Relaxed structures from a DFT study of the reaction SiMe3(NMe2) → SiMe3* + NMe2* (dissociative adsorption) on bare amorphous HfO2

They can include metastable forms, forms that only their symmetry keeps from distorting, and reference structures, such as a clean host or a free molecule. Many lattices were held, and may come from another functional. Learned potentials proposed many of the starting structures, and made any amorphous part.

A slab (5 C, 21 H, 28 Hf, 1 N, 59 O and 1 Si atoms), relaxed in r2SCAN+rVV10 with the first 49 atoms held:
115
Lattice="11.0452 0 0 -0.3012 10.8186 0 0 0 27.5" pbc="T T F"
H 3.936 6.808 6
O 4.147 7.473 6.655
H 0.503 1.544 7.021
H 2.618 3.776 7.005
O 1.034 0.885 7.479
O 1.971 3.436 7.627
H 6.892 8.544 7.691
O 1.544 9.102 7.869
O 9.528 8.735 8.066
Hf 3.057 7.979 8.209
H 4.377 10.627 8.22
O 2.018 6.307 8.3
O 4.565 9.685 8.312
O 6.901 8.257 8.61
Hf -0.088 9.996 8.559
O 10.165 4.413 8.75
Hf 2.333 1.742 8.914
O 4.261 1.958 8.916
Hf 1.026 4.792 8.981
H 6.879 6.044 8.958
O 9.872 0.572 9.287
O 6.962 5.309 9.578
O 7.571 2.533 9.751
Hf 8.725 8.243 9.782
O 1.72 0.124 9.932
Hf 5.617 9.168 10.042
O 1.548 3.061 10.13
Hf 8.717 4.309 10.109
O 3.958 7.954 10.117
Hf 5.618 2.347 10.356
O 9.403 6.454 10.389
O 10.53 9.066 10.431
O 5.564 0.263 10.567
Hf 8.797 1.012 10.78
O 7.66 9.826 10.836
O 0.983 5.385 10.872
O 5.046 4.194 10.951
O 6.887 7.56 10.973
O 9.74 2.813 11.215
Hf 6.206 5.764 11.69
O 1.466 8.172 11.661
Hf 0.733 10.249 11.7
Hf -0.152 6.857 11.828
Hf 0.517 3.438 11.92
O 7.726 4.499 11.956
O 4.279 2.079 12.061
O 6.846 1.814 12.203
Hf 3.387 7.977 12.179
O 5.192 9.052 12.168
O 9.926 0.172 12.289
O 0.961 1.482 12.345
O 4.17 6.13 12.308
Hf 5.135 0.288 12.648
O 10.326 5.04 12.617
O 2.802 10.2 12.561
Hf 7.394 8.724 12.738
Hf 4.024 3.966 12.779
O 9.415 8.084 12.836
O 2.049 4.016 13.134
O 6.776 6.896 13.408
Hf 7.506 3.137 13.6
O 5.8 4.432 13.623
O 6.692 10.452 13.563
O 0.469 9.925 13.711
O 0.466 6.858 13.927
Hf 10.748 1.043 14.003
O -0.045 3.133 14.225
O 3.112 8.127 14.259
O 8.76 1.66 14.396
O 4.502 0.105 14.567
O 3.867 2.751 14.632
Hf 10.427 5.173 14.609
O 8.425 4.735 14.685
Hf 10.303 8.546 14.786
Hf 2.275 10.119 14.769
O 7.94 8.669 14.937
O 1.562 1.215 15.014
Hf 1.956 3.274 15.024
O 3.437 5.148 15.008
O 6.366 2.589 15.198
Hf 7.607 6.556 15.186
Hf 7.678 10.764 15.255
O 9.712 10.45 15.434
Hf 2.182 6.787 15.488
Hf 5.12 4.287 15.72
O 9.604 6.795 15.684
O 1.008 4.98 15.823
O 1.073 8.651 15.791
Hf 5.007 1.301 16.136
O 6.254 5.821 16.337
O 6.628 0.25 16.625
O 3.28 0.149 16.756
H 4.298 8.5 16.8
O 4.606 3.007 17.137
H 0.707 2.154 17.202
N 3.007 6.916 17.338
H 2.326 2.953 17.529
C 4.009 7.908 17.676
H -0.012 10.154 17.792
C 1.572 2.225 17.872
Si 2.41 0.551 18.124
H 4.923 7.429 18.058
H 1.89 5.373 18.226
H 3.646 8.609 18.444
C 2.674 6.09 18.482
H 1.203 9.089 18.494
C 0.806 10.107 18.517
H 1.206 2.64 18.818
H 3.55 5.525 18.84
H 4.324 1.566 19.327
H 2.312 6.699 19.326
C 3.635 0.736 19.517
H 0.395 10.304 19.514
H 3.924 10.645 19.664
H 3.119 0.949 20.459

A slab (5 C, 21 H, 28 Hf, 1 N, 59 O and 1 Si atoms), relaxed in r2SCAN+rVV10 with the first 49 atoms held:
115
Lattice="11.0452 0 0 -0.3012 10.8186 0 0 0 27.5" pbc="T T F"
H 3.936 6.808 6
O 4.147 7.473 6.655
H 0.503 1.544 7.021
H 2.618 3.776 7.005
O 1.034 0.885 7.479
O 1.971 3.436 7.627
H 6.892 8.544 7.691
O 1.544 9.102 7.869
O 9.528 8.735 8.066
Hf 3.057 7.979 8.209
H 4.377 10.627 8.22
O 2.018 6.307 8.3
O 4.565 9.685 8.312
O 6.901 8.257 8.61
Hf -0.088 9.996 8.559
O 10.165 4.413 8.75
Hf 2.333 1.742 8.914
O 4.261 1.958 8.916
Hf 1.026 4.792 8.981
H 6.879 6.044 8.958
O 9.872 0.572 9.287
O 6.962 5.309 9.578
O 7.571 2.533 9.751
Hf 8.725 8.243 9.782
O 1.72 0.124 9.932
Hf 5.617 9.168 10.042
O 1.548 3.061 10.13
Hf 8.717 4.309 10.109
O 3.958 7.954 10.117
Hf 5.618 2.347 10.356
O 9.403 6.454 10.389
O 10.53 9.066 10.431
O 5.564 0.263 10.567
Hf 8.797 1.012 10.78
O 7.66 9.826 10.836
O 0.983 5.385 10.872
O 5.046 4.194 10.951
O 6.887 7.56 10.973
O 9.74 2.813 11.215
Hf 6.206 5.764 11.69
O 1.466 8.172 11.661
Hf 0.733 10.249 11.7
Hf -0.152 6.857 11.828
Hf 0.517 3.438 11.92
O 7.726 4.499 11.956
O 4.279 2.079 12.061
O 6.846 1.814 12.203
Hf 3.387 7.977 12.179
O 5.192 9.052 12.168
O 9.934 0.17 12.277
O 0.974 1.485 12.341
O 4.165 6.126 12.32
O 10.315 5.045 12.6
O 2.806 10.198 12.553
Hf 5.129 0.285 12.65
Hf 7.387 8.722 12.737
Hf 4.016 3.956 12.768
O 9.409 8.081 12.826
O 2.049 4.069 13.16
O 6.768 6.893 13.406
Hf 7.496 3.126 13.595
O 5.782 4.427 13.635
O 6.684 10.453 13.56
O 0.466 9.925 13.707
O 0.462 6.856 13.939
Hf 10.741 1.041 13.99
O -0.065 3.126 14.173
O 3.089 8.149 14.269
O 8.76 1.662 14.385
O 4.482 0.139 14.564
Hf 10.401 5.165 14.591
O 3.83 2.833 14.65
O 8.406 4.724 14.682
Hf 10.281 8.554 14.777
Hf 2.273 10.093 14.773
O 7.932 8.673 14.929
O 1.533 1.217 15.026
Hf 1.909 3.253 15.039
O 6.344 2.512 15.152
O 3.475 5.272 15.244
Hf 7.603 6.552 15.184
Hf 7.671 10.771 15.249
O 9.695 10.455 15.419
Hf 2.106 6.781 15.504
Hf 5.137 4.259 15.744
O 9.591 6.794 15.674
O 0.947 4.937 15.797
O 1.02 8.671 15.793
Hf 5.035 1.254 16.175
O 6.298 5.78 16.355
O 6.646 0.206 16.655
O 3.267 0.146 16.757
H 0.799 2.411 17.172
O 4.717 2.959 17.173
H 2.521 3.059 17.382
N 2.464 6.874 17.507
H 4.555 6.663 17.586
H -0.151 10.487 17.568
C 1.718 2.41 17.774
H 0.399 7.115 17.857
Si 2.359 0.651 18.066
C 3.673 6.509 18.209
C 1.309 6.792 18.374
C 0.575 10.408 18.381
H 3.664 5.452 18.537
H 0.849 9.358 18.481
H 1.448 2.9 18.716
H 1.139 5.758 18.723
H 3.805 7.122 19.115
H 1.423 7.422 19.27
H 0.092 10.734 19.31
H 4.305 1.421 19.404
C 3.511 0.677 19.529
H 3.675 10.515 19.668
H 2.974 0.924 20.45

A slab (5 C, 21 H, 28 Hf, 1 N, 59 O and 1 Si atoms), relaxed in r2SCAN+rVV10 with the first 49 atoms held:
115
Lattice="11.0452 0 0 -0.3012 10.8186 0 0 0 27.5" pbc="T T F"
H 3.936 6.808 6
O 4.146 7.474 6.655
H 0.503 1.544 7.021
H 2.618 3.776 7.006
O 1.034 0.885 7.479
O 1.971 3.436 7.627
H 6.892 8.544 7.691
O 1.544 9.102 7.87
O 9.528 8.735 8.066
Hf 3.057 7.979 8.209
H 4.377 10.627 8.22
O 2.018 6.307 8.3
O 4.565 9.685 8.312
O 6.901 8.256 8.61
Hf -0.088 9.996 8.558
O 10.165 4.413 8.75
Hf 2.333 1.742 8.914
O 4.261 1.958 8.916
Hf 1.026 4.792 8.981
H 6.879 6.044 8.958
O 9.872 0.572 9.287
O 6.962 5.309 9.578
O 7.57 2.533 9.751
Hf 8.725 8.243 9.782
O 1.72 0.124 9.932
Hf 5.617 9.168 10.042
O 1.548 3.061 10.13
Hf 8.717 4.309 10.109
O 3.958 7.954 10.117
Hf 5.618 2.347 10.356
O 9.403 6.454 10.39
O 10.53 9.066 10.431
O 5.564 0.263 10.567
Hf 8.797 1.012 10.78
O 7.66 9.826 10.836
O 0.983 5.385 10.872
O 5.046 4.194 10.951
O 6.887 7.56 10.973
O 9.74 2.813 11.216
Hf 6.206 5.764 11.69
O 1.466 8.172 11.661
Hf 0.732 10.249 11.7
Hf -0.152 6.857 11.828
Hf 0.517 3.438 11.92
O 7.726 4.499 11.956
O 4.279 2.08 12.061
O 6.846 1.814 12.203
Hf 3.387 7.977 12.179
O 5.192 9.052 12.168
O 9.924 0.172 12.29
O 0.96 1.482 12.344
O 4.17 6.13 12.31
Hf 5.135 0.289 12.648
O 10.326 5.04 12.617
O 2.801 10.201 12.561
Hf 7.394 8.725 12.738
Hf 4.024 3.966 12.779
O 9.414 8.084 12.835
O 2.05 4.014 13.133
O 6.776 6.896 13.408
Hf 7.506 3.137 13.6
O 5.801 4.432 13.623
O 6.692 10.453 13.563
O 0.467 9.924 13.711
O 0.465 6.858 13.926
Hf 10.748 1.043 14.003
O -0.046 3.133 14.225
O 3.113 8.128 14.257
O 8.76 1.66 14.396
O 4.502 0.104 14.567
O 3.867 2.75 14.635
Hf 10.428 5.173 14.61
O 8.425 4.734 14.685
Hf 10.303 8.546 14.786
Hf 2.274 10.12 14.768
O 7.941 8.669 14.937
O 1.562 1.215 15.011
Hf 1.956 3.274 15.024
O 3.439 5.148 15.008
O 6.366 2.587 15.197
Hf 7.608 6.556 15.187
Hf 7.678 10.765 15.256
O 9.712 10.45 15.435
Hf 2.184 6.788 15.486
Hf 5.121 4.286 15.721
O 9.603 6.796 15.685
O 1.009 4.982 15.822
O 1.074 8.651 15.789
Hf 5.007 1.301 16.137
O 6.255 5.82 16.338
O 6.628 0.248 16.626
O 3.277 0.153 16.755
H 4.311 8.499 16.774
O 4.612 3.008 17.14
H 0.704 2.169 17.184
N 3.017 6.923 17.331
H 2.328 2.961 17.514
C 4.023 7.915 17.656
H -0.028 10.164 17.768
C 1.567 2.237 17.856
H 4.937 7.436 18.039
Si 2.395 0.559 18.115
H 1.897 5.39 18.232
H 3.666 8.624 18.42
C 2.687 6.104 18.48
H 1.181 9.102 18.486
C 0.784 10.121 18.499
H 1.201 2.659 18.798
H 3.562 5.535 18.835
H 4.303 1.564 19.333
H 2.334 6.718 19.325
C 3.608 0.739 19.519
H 0.366 10.323 19.491
H 3.889 10.645 19.672
H 3.085 0.959 20.456
